Relaxed structures from a DFT study of these cases:
- (2,4-dimethylpentadienyl)(ethylcyclopentadienyl)ruthenium adsorbed on a full inhibitor layer of bis(dimethylamino)dimethylsilane (bound by SiMe2(NMe2)2 + H* → SiC4H12N* + C2H7N; 0.7 per nm²) on methylated amorphous SiO2 (a model of SiOCH), with 2.8 Si-CH3 and 1.4 OH per nm²
- the reaction O-H* + Ru(EtCp)(dmpd) → O-Ru(EtCp)* + Hdmpd (Ru(EtCp)(dmpd) = (2,4-dimethylpentadienyl)(ethylcyclopentadienyl)ruthenium) at a full inhibitor layer of bis(dimethylamino)dimethylsilane (bound by SiMe2(NMe2)2 + H* → SiC4H12N* + C2H7N; 0.7 per nm²) on methylated amorphous SiO2 (a model of SiOCH), with 2.8 Si-CH3 and 1.4 OH per nm²
- the reaction O-[C4H12NSi]* + Ru(EtCp)(dmpd) → O-Ru(EtCp)* + [C4H12NSi]dmpd (Ru(EtCp)(dmpd) = (2,4-dimethylpentadienyl)(ethylcyclopentadienyl)ruthenium) at a full inhibitor layer of bis(dimethylamino)dimethylsilane (bound by SiMe2(NMe2)2 + H* → SiC4H12N* + C2H7N; 0.7 per nm²) on methylated amorphous SiO2 (a model of SiOCH), with 2.8 Si-CH3 and 1.4 OH per nm²

They can include metastable forms and reference structures, such as a clean host or a free molecule. Learned potentials proposed many of the starting structures, and made any amorphous part.

A slab (C22H51NO56RuSi30), relaxed in r2SCAN+rVV10 with the first 34 atoms held:
161
Lattice="12.0481 0 0 -0.1842 12.0409 0 0 0 30" pbc="T T F"
H 6.495 8.504 6
H 1.397 2.37 6.221
H 5.891 4.253 6.189
H 11.44 11.547 6.236
O 0.269 11.591 6.618
O 0.771 2.226 6.933
O 8.161 3.645 7.092
H 10.633 4.226 7.212
Si 6.606 3.958 7.436
Si 6.571 8.685 7.449
Si 0.771 0.764 7.654
O 7.192 10.182 7.744
H 2.94 4.14 7.884
Si 9.444 3.98 8.027
O 5.941 2.668 8.148
O 7.549 7.546 8.092
O 5.076 8.57 8.086
O 2.237 0.405 8.21
O 6.488 5.182 8.481
O 9.145 0.083 8.704
O 11.695 0.874 8.784
O 9.067 5.368 8.81
O 3.884 10.753 8.875
O 9.703 2.679 8.951
Si 7.654 6.183 8.968
Si 7.948 10.878 9.001
Si 3.326 0.06 9.346
Si 10.2 1.178 9.301
Si 4.285 9.267 9.312
O 8.806 9.659 9.647
O 2.968 8.441 9.835
O 6.863 11.426 10.101
O 5.329 9.28 10.562
O 2.308 11.819 10.685
Si 3.01 4.295 9.33
O 2.997 5.89 9.477
O 4.473 1.165 9.664
Si 5.366 2.518 9.668
O 4.379 3.746 9.989
O 1.796 3.585 10.139
O 7.286 6.472 10.507
Si 2.837 7.025 10.583
O 6.541 2.645 10.798
O 10.322 1.081 10.904
Si 9.191 9.49 11.223
O 1.392 6.791 11.293
O 11.72 3.245 11.531
O 10.658 10.033 11.541
O 4.122 7.035 11.588
Si 1.287 3.297 11.651
O 9.007 7.969 11.714
Si 7.088 11.48 11.713
Si 10.469 2.311 11.949
O 9.05 3.156 11.879
Si 7.66 7.099 11.938
Si 4.966 8.4 11.912
O 7.935 0.858 12.032
Si 7.584 2.422 12.023
Si 1.993 0.287 12.13
O 8.15 10.347 12.104
O 1.964 1.921 12.209
O 0.305 11.83 12.325
O 6.401 7.969 12.518
O 1.676 4.559 12.629
Si 1.145 6.101 12.749
Si 11.426 10.623 12.838
O 5.857 11.31 12.751
O 3.994 9.268 12.857
O 7.968 5.957 13.009
O 0.3 9.37 13.307
O 2.711 11.607 13.275
O 10.778 1.814 13.434
O 11.694 6.095 13.38
O 7.058 2.762 13.519
H 9.221 3.928 13.729
O 1.931 7.136 13.739
Si 3.362 10.276 13.953
O 10.456 11.263 13.974
H 3.148 3.374 14.214
Si 1.155 8.457 14.335
Si 5.964 11.273 14.412
Si 8.479 5.809 14.545
Si 10.357 0.746 14.6
H 4.091 1.928 14.566
O 9.162 4.327 14.608
H 7.077 9.135 14.633
H 4.822 3.525 14.726
O 8.747 0.982 14.753
H 8.269 10.424 14.792
Si 7.394 1.871 14.881
C 3.904 2.954 14.882
Si 11.254 6.502 14.932
O 9.673 6.881 14.89
O 2.324 9.429 14.874
O 6.23 0.741 14.969
C 7.253 10.129 15.046
O 4.523 10.744 14.951
H 6.206 5.532 15.415
O 0.072 7.842 15.377
C 7.087 6.104 15.71
H 6.821 7.163 15.687
H 0.792 11.711 15.709
O 11.112 1.059 15.939
H 1.828 1.287 15.88
H 11.193 4.237 15.911
H 0.857 2.721 16.001
H 7.151 10.073 16.134
C 11.628 5.2 16.173
H 2.766 5.436 16.162
H 0.655 5.087 16.305
H 0.335 10.034 16.279
C 7.332 2.831 16.447
C 1.602 2.128 16.538
H 6.505 3.539 16.459
C 0.61 11.046 16.54
Si 3.258 3.065 16.625
H 8.266 3.357 16.627
H 7.345 5.847 16.739
H 4.162 0.447 16.867
C 3.17 4.898 17.025
H 11.216 5.514 17.138
H 8.593 0.472 17.229
H 4.185 5.28 17.173
H 9.315 9.99 17.175
H 7.151 2.131 17.265
Ru 11.463 0.073 17.744
H 5.645 0.723 17.774
C 4.561 0.906 17.773
N 4.259 2.32 17.823
C 1.2 11.201 17.819
C 1.078 1.676 17.864
H 2.579 5.17 17.9
C 9.552 10.738 17.916
C 9.229 0.027 17.978
H 1.07 9.102 18.275
H 0.047 3.485 18.403
H 2.667 9.812 18.448
C 1.426 0.44 18.454
H 4.14 0.374 18.639
C 1.601 9.993 18.614
H 9.042 2.685 18.784
C 0.779 2.795 18.828
C 4.736 2.947 19.03
H 1.686 3.373 19.044
C 10.449 10.592 19.018
C 9.756 0.713 19.106
H 5.833 2.912 19.099
H 4.436 3.993 19.077
H 10.992 9.695 19.275
H 1.577 0.408 19.533
C 9.343 2.051 19.62
H 1.447 10.124 19.688
C 10.473 11.834 19.737
H 0.389 2.417 19.774
H 4.342 2.444 19.928
H 10.194 2.543 20.097
H 7.331 1.44 20.172
C 8.194 1.929 20.627
H 11.031 12.029 20.643
H 7.879 2.911 20.986
H 8.498 1.331 21.488

A slab (C11H28O56RuSi29), relaxed in r2SCAN+rVV10 with the first 34 atoms held:
125
Lattice="12.0481 0 0 -0.1842 12.0409 0 0 0 30" pbc="T T F"
H 6.495 8.504 6
H 1.397 2.37 6.221
H 5.891 4.253 6.189
H 11.44 11.547 6.235
O 0.269 11.591 6.618
O 0.771 2.226 6.933
O 8.161 3.645 7.092
H 10.633 4.226 7.212
Si 6.606 3.958 7.436
Si 6.571 8.685 7.449
Si 0.771 0.764 7.654
O 7.192 10.182 7.744
H 2.94 4.14 7.884
Si 9.444 3.98 8.027
O 5.941 2.668 8.148
O 7.549 7.546 8.092
O 5.076 8.57 8.086
O 2.237 0.405 8.21
O 6.488 5.182 8.481
O 9.145 0.083 8.704
O 11.695 0.874 8.784
O 9.067 5.368 8.81
O 3.884 10.753 8.875
O 9.703 2.679 8.951
Si 7.654 6.183 8.968
Si 7.948 10.878 9.001
Si 3.326 0.06 9.346
Si 10.2 1.178 9.301
Si 4.285 9.267 9.312
O 8.806 9.659 9.647
O 2.968 8.441 9.835
O 6.863 11.426 10.101
O 5.329 9.28 10.562
O 2.308 11.819 10.685
Si 3.013 4.297 9.33
O 3.002 5.891 9.469
O 4.471 1.165 9.661
Si 5.366 2.515 9.67
O 4.383 3.747 9.989
O 1.801 3.592 10.146
O 7.304 6.463 10.516
Si 2.845 7.024 10.579
O 6.529 2.624 10.815
O 10.319 1.085 10.903
Si 9.201 9.483 11.214
O 1.401 6.802 11.288
O 11.721 3.257 11.528
O 10.675 10.034 11.491
O 4.134 7.027 11.579
Si 1.29 3.314 11.66
O 9.019 7.967 11.718
Si 7.091 11.467 11.714
Si 10.458 2.334 11.924
O 9.032 3.159 11.859
Si 4.969 8.395 11.913
Si 7.576 2.411 12.039
Si 7.675 7.09 11.95
Si 2.002 0.296 12.132
O 7.93 0.845 12.067
O 8.168 10.346 12.097
O 1.967 1.932 12.216
O 0.313 11.838 12.332
O 6.407 7.96 12.517
O 1.67 4.579 12.633
Si 1.144 6.126 12.747
O 5.859 11.265 12.741
Si 11.425 10.62 12.797
O 3.972 9.241 12.86
O 8.001 5.959 13.032
O 11.682 6.138 13.348
O 0.271 9.367 13.294
O 2.739 11.617 13.26
O 10.745 1.834 13.414
O 7.075 2.753 13.545
O 1.919 7.17 13.742
H 9.225 3.877 13.775
Si 3.353 10.272 13.946
O 10.399 11.258 13.89
Si 1.124 8.481 14.346
Si 5.968 11.242 14.405
Si 10.346 0.721 14.528
O 9.152 4.279 14.65
Si 8.489 5.772 14.576
H 7.082 9.117 14.685
H 8.282 10.402 14.732
O 6.222 0.724 14.93
O 8.785 1.015 14.857
Si 7.386 1.858 14.915
Si 11.287 6.485 14.929
O 2.268 9.491 14.88
O 4.531 10.705 14.941
H 2.293 3.231 14.966
O 9.696 6.811 14.957
C 7.278 10.128 15.044
H 4.014 2.869 15.092
H 3.452 4.535 15.237
H 6.211 5.472 15.414
O 0.052 7.854 15.385
C 3.214 3.499 15.487
H 3.371 0.656 15.729
H 11.463 4.154 15.714
C 7.079 6.06 15.718
H 6.798 7.115 15.685
O 11.266 0.916 15.817
H 0.878 5.098 16.048
C 11.834 5.125 16.04
H 7.235 10.121 16.136
C 7.209 2.775 16.495
H 6.32 3.406 16.489
C 2.876 0.732 16.685
H 8.077 3.384 16.728
H 7.326 5.813 16.751
Ru 0.801 0.98 16.906
C 3.055 3.322 16.993
H 11.5 5.299 17.066
H 2.153 10.647 17.143
H 7.079 2.028 17.282
C 2.633 1.95 17.401
H 2.332 4.041 17.39
C 2.147 11.685 17.439
H 4.007 3.544 17.495
C 1.741 0.19 18.623
C 1.93 1.603 18.597
H 1.555 2.307 19.326
H 1.024 11.675 19.379

A molecule (C11H23NSi), relaxed in r2SCAN+rVV10:
36
C11H23NSi
Si 1.097 0.497 -0.611
C 2.522 0.132 -1.768
H 2.232 -0.616 -2.51
H 2.831 1.034 -2.301
H 3.396 -0.257 -1.241
C -0.378 1.117 -1.565
H -0.163 2.051 -2.088
H -1.242 1.274 -0.917
H -0.664 0.37 -2.309
C 0.775 2.829 0.951
N 1.569 1.695 0.537
C 2.732 1.495 1.374
H -0.084 2.962 0.294
H 1.367 3.753 0.922
H 0.399 2.718 1.98
H 3.396 2.369 1.347
H 3.309 0.632 1.039
H 2.458 1.324 2.426
C 0.647 -1.166 0.193
C -0.562 -1.083 1.065
C -0.301 -0.565 2.448
C -1.823 -1.355 0.678
C -2.309 -1.851 -0.615
C -3.531 -1.148 -1.137
C -1.775 -2.885 -1.275
H 1.515 -1.501 0.773
H 0.519 -1.867 -0.63
H 0.348 -1.256 2.997
H -1.221 -0.434 3.016
H 0.229 0.391 2.409
H -2.611 -1.126 1.394
H -4.34 -1.195 -0.402
H -3.884 -1.591 -2.067
H -3.328 -0.087 -1.308
H -0.937 -3.443 -0.877
H -2.187 -3.215 -2.221
